Relaxed structures: Pnma Ru2Si(010) on Fm-3m PtIn2(110)

3 cells of Ru2Si(010) on 4 of PtIn2(110), with [10-1] along [1-10]; the film is strained by −0.1% and −0.9% in the plane and +0.7% along its normal. The learned potential PET-MAD placed the film on the substrate, for up to three pairs of terminations. DFT then relaxed up to 6 Å on each side of the interface, with the rest of the substrate held and the rest of the film rigid, and the same atoms of each slab alone.

The interface (48 In, 24 Pt, 72 Ru and 36 Si atoms), relaxed in r2SCAN+rVV10:
180
Lattice="9.0322 0 0 0 12.7735 0 0 0 38.4" pbc="T T F"
In 4.514 1.643 7.403
In 9.03 1.643 7.403
In 4.514 4.732 7.404
In 9.03 4.732 7.404
In 4.514 8.03 7.403
In 9.03 8.03 7.403
In 4.514 11.118 7.404
In 9.03 11.118 7.404
Pt 2.256 3.189 7.517
Pt 6.772 3.189 7.517
Pt 2.256 9.576 7.517
Pt 6.772 9.576 7.517
Pt 4.515 6.383 9.645
Pt 9.031 6.383 9.645
Pt 4.515 12.77 9.645
Pt 9.031 12.77 9.645
In 2.257 1.582 9.692
In 6.773 1.582 9.692
In 2.259 4.801 9.686
In 6.775 4.801 9.686
In 2.257 7.969 9.692
In 6.773 7.969 9.692
In 2.259 11.187 9.686
In 6.775 11.187 9.686
In 0 1.597 11.919
In 4.516 1.597 11.919
Pt 2.258 3.193 11.919
Pt 6.774 3.193 11.919
In 0 4.79 11.919
In 4.516 4.79 11.919
In 0 7.983 11.919
In 4.516 7.983 11.919
Pt 2.258 9.58 11.919
Pt 6.774 9.58 11.919
In 0 11.177 11.919
In 4.516 11.177 11.919
Pt 9.018 0.02 14.127
In 2.27 7.954 14.138
In 2.246 11.202 14.145
Pt 4.505 0.005 14.166
In 2.258 1.609 14.194
In 6.748 1.611 14.196
In 2.277 4.777 14.191
In 6.785 4.77 14.213
Pt 0.011 6.369 14.164
Pt 4.533 6.377 14.17
In 6.793 7.962 14.164
In 6.762 11.191 14.15
Pt 2.232 9.576 16.337
In 8.994 1.605 16.388
Pt 2.287 3.201 16.445
In 0.053 7.901 16.447
In 4.535 7.97 16.43
Pt 6.805 9.572 16.373
In 4.51 11.162 16.417
In 8.971 11.235 16.372
In 4.511 1.524 16.488
Pt 6.752 3.175 16.47
In 0.045 4.8 16.457
In 4.544 4.849 16.486
In 2.198 1.519 18.548
In 6.848 4.787 18.607
In 6.908 7.968 18.57
In 2.018 11.145 18.556
Pt 8.867 0.042 18.656
In 6.593 1.609 18.737
In 2.479 4.773 18.688
In 2.366 8.207 18.674
In 6.745 11.024 18.735
Pt 4.374 12.565 18.742
Pt 0.21 6.372 18.825
Pt 4.584 6.553 18.825
Ru 1.303 0.501 20.948
Ru 8.511 2.726 20.936
Ru 4.49 8.817 20.91
Ru 7.34 9.108 20.944
Ru 1.674 9.735 20.931
Ru 7.474 0.29 21.016
Ru 4.738 1.34 20.958
Ru 4.185 4.62 20.958
Ru 7.689 5.449 21.038
Si 5.631 6.739 21.028
Ru 2.468 6.91 20.963
Si 0.125 7.517 20.998
Si 8.729 11.075 20.991
Si 3.191 11.715 20.995
Si 2.664 2.59 21.089
Si 6.197 3.284 21.065
Ru 1.281 4.547 21.067
Ru 5.473 11.31 21.085
Si 8.827 0.658 22.948
Si 8.371 4.119 22.949
Si 2.776 4.932 22.933
Si 2.338 8.37 22.893
Si 5.798 9.247 22.887
Ru 3.61 10.408 22.945
Ru 3.013 0.383 23.021
Ru 6.688 2 22.985
Ru 1.292 2.537 22.984
Ru 0.595 6.254 22.986
Ru 4.286 6.828 22.956
Ru 7.052 7.127 23.015
Ru 7.353 11.105 22.994
Ru 1.078 11.351 23.037
Si 5.433 12.755 22.96
Ru 4.075 2.832 23.093
Ru 5.956 4.69 23.06
Ru 8.995 8.94 23.053
Ru 7.436 0.273 24.998
Ru 1.123 0.561 24.997
Ru 4.85 1.14 25.015
Si 2.696 2.431 25.01
Ru 8.478 2.728 25.005
Si 6.061 3.274 25.001
Ru 1.399 4.54 24.973
Ru 4.104 4.856 25.001
Ru 7.844 5.397 24.982
Si 5.721 6.702 24.988
Ru 2.44 6.996 24.986
Si 0.021 7.523 25.012
Ru 4.421 8.789 24.972
Ru 7.119 9.096 24.991
Ru 1.835 9.643 24.985
Si 8.746 10.939 25.001
Ru 5.461 11.249 24.964
Si 3.062 11.759 24.985
Ru 3.011 0.398 27.011
Si 8.755 0.708 26.999
Ru 6.611 1.98 26.988
Ru 1.318 2.53 26.988
Ru 4.033 2.869 27.019
Si 8.429 4.13 26.995
Ru 6.021 4.656 27.011
Si 2.733 4.966 26.999
Ru 0.589 6.238 26.988
Ru 4.329 6.788 26.988
Ru 7.044 7.126 27.019
Si 2.408 8.388 26.995
Ru 0 8.914 27.011
Si 5.744 9.224 26.999
Ru 3.6 10.496 26.988
Ru 7.34 11.046 26.988
Ru 1.022 11.384 27.019
Si 5.419 12.646 26.995
Ru 7.4 0.283 28.952
Ru 1.147 0.557 29.031
Ru 4.81 1.157 29.033
Si 2.631 2.461 29.035
Ru 8.488 2.709 28.954
Si 6.109 3.195 29.033
Ru 1.379 4.541 28.952
Ru 4.157 4.815 29.031
Ru 7.82 5.415 29.033
Si 5.642 6.718 29.035
Ru 2.466 6.967 28.954
Si 0.087 7.453 29.033
Ru 4.39 8.798 28.952
Ru 7.168 9.073 29.031
Ru 1.799 9.673 29.033
Si 8.653 10.976 29.035
Ru 5.477 11.225 28.954
Si 3.098 11.71 29.033
Ru 2.956 0.396 30.925
Ru 4.053 2.817 30.925
Ru 5.967 4.653 30.925
Ru 7.064 7.075 30.925
Ru 8.977 8.911 30.925
Ru 1.042 11.333 30.925
Si 8.822 0.614 31
Ru 6.77 1.944 31.017
Ru 1.235 2.672 31.017
Si 8.319 4.15 31.002
Si 2.801 4.872 31
Ru 0.749 6.202 31.017
Ru 4.246 6.93 31.017
Si 2.297 8.408 31.002
Si 5.811 9.13 31
Ru 3.759 10.46 31.017
Ru 7.257 11.188 31.017
Si 5.308 12.666 31.002

The strained slab of Pnma Ru2Si(010) alone (72 Ru and 36 Si atoms), relaxed in r2SCAN+rVV10:
108
Lattice="9.0322 0 0 0 12.7735 0 0 0 24" pbc="T T F"
Ru 1.212 0.439 6.977
Ru 4.692 1.183 6.983
Si 2.636 2.519 6.97
Si 6.182 3.21 6.972
Ru 4.223 4.697 6.977
Ru 7.703 5.442 6.983
Si 5.646 6.777 6.97
Si 0.16 7.468 6.972
Ru 7.234 8.954 6.977
Ru 1.681 9.699 6.983
Si 8.657 11.034 6.97
Si 3.171 11.726 6.972
Ru 7.436 0.333 7.087
Ru 8.54 2.748 7.087
Ru 1.415 4.591 7.087
Ru 2.519 7.005 7.087
Ru 4.425 8.849 7.087
Ru 5.53 11.263 7.087
Ru 2.976 0.406 9.032
Si 8.836 0.683 8.973
Ru 6.654 1.988 8.979
Ru 1.325 2.568 8.98
Ru 4.065 2.83 9.032
Si 8.391 4.187 8.975
Ru 5.986 4.664 9.032
Si 2.815 4.94 8.973
Ru 0.633 6.246 8.979
Ru 4.336 6.826 8.98
Ru 7.076 7.088 9.032
Si 2.369 8.444 8.975
Ru 8.997 8.922 9.032
Si 5.825 9.198 8.973
Ru 3.644 10.504 8.979
Ru 7.347 11.084 8.98
Ru 1.054 11.345 9.032
Si 5.38 12.702 8.975
Ru 7.439 0.284 10.984
Ru 1.13 0.583 11.002
Ru 4.85 1.153 11.001
Si 2.729 2.451 11.01
Ru 8.488 2.738 10.988
Si 6.08 3.277 11.008
Ru 1.418 4.542 10.984
Ru 4.141 4.841 11.002
Ru 7.861 5.41 11.001
Si 5.74 6.709 11.01
Ru 2.467 6.996 10.988
Si 0.059 7.535 11.008
Ru 4.429 8.8 10.984
Ru 7.151 9.099 11.002
Ru 1.84 9.668 11.001
Si 8.751 10.967 11.01
Ru 5.478 11.254 10.988
Si 3.07 11.793 11.008
Ru 3.025 0.407 13.018
Si 8.77 0.717 13.007
Ru 6.625 1.989 12.996
Ru 1.333 2.539 12.996
Ru 4.048 2.878 13.027
Si 8.444 4.139 13.003
Ru 6.036 4.665 13.018
Si 2.748 4.975 13.007
Ru 0.604 6.247 12.996
Ru 4.344 6.797 12.996
Ru 7.059 7.136 13.027
Si 2.423 8.397 13.003
Ru 0.015 8.923 13.018
Si 5.759 9.233 13.007
Ru 3.615 10.505 12.996
Ru 7.355 11.055 12.996
Ru 1.037 11.393 13.027
Si 5.434 12.655 13.003
Ru 7.415 0.292 14.959
Ru 1.161 0.566 15.039
Ru 4.824 1.166 15.041
Si 2.646 2.47 15.043
Ru 8.503 2.718 14.961
Si 6.123 3.204 15.04
Ru 1.394 4.55 14.959
Ru 4.172 4.824 15.039
Ru 7.835 5.424 15.041
Si 5.657 6.727 15.043
Ru 2.481 6.976 14.961
Si 0.102 7.462 15.04
Ru 4.404 8.807 14.959
Ru 7.183 9.082 15.039
Ru 1.814 9.682 15.041
Si 8.668 10.985 15.043
Ru 5.492 11.234 14.961
Si 3.113 11.72 15.04
Ru 2.971 0.405 16.933
Ru 4.068 2.826 16.933
Ru 5.981 4.662 16.933
Ru 7.079 7.084 16.933
Ru 8.992 8.92 16.933
Ru 1.057 11.342 16.933
Si 8.837 0.623 17.007
Ru 6.785 1.954 17.025
Ru 1.25 2.681 17.024
Si 8.333 4.159 17.009
Si 2.815 4.881 17.007
Ru 0.763 6.211 17.025
Ru 4.261 6.939 17.024
Si 2.312 8.417 17.009
Si 5.826 9.139 17.007
Ru 3.774 10.469 17.025
Ru 7.271 11.197 17.024
Si 5.323 12.675 17.009
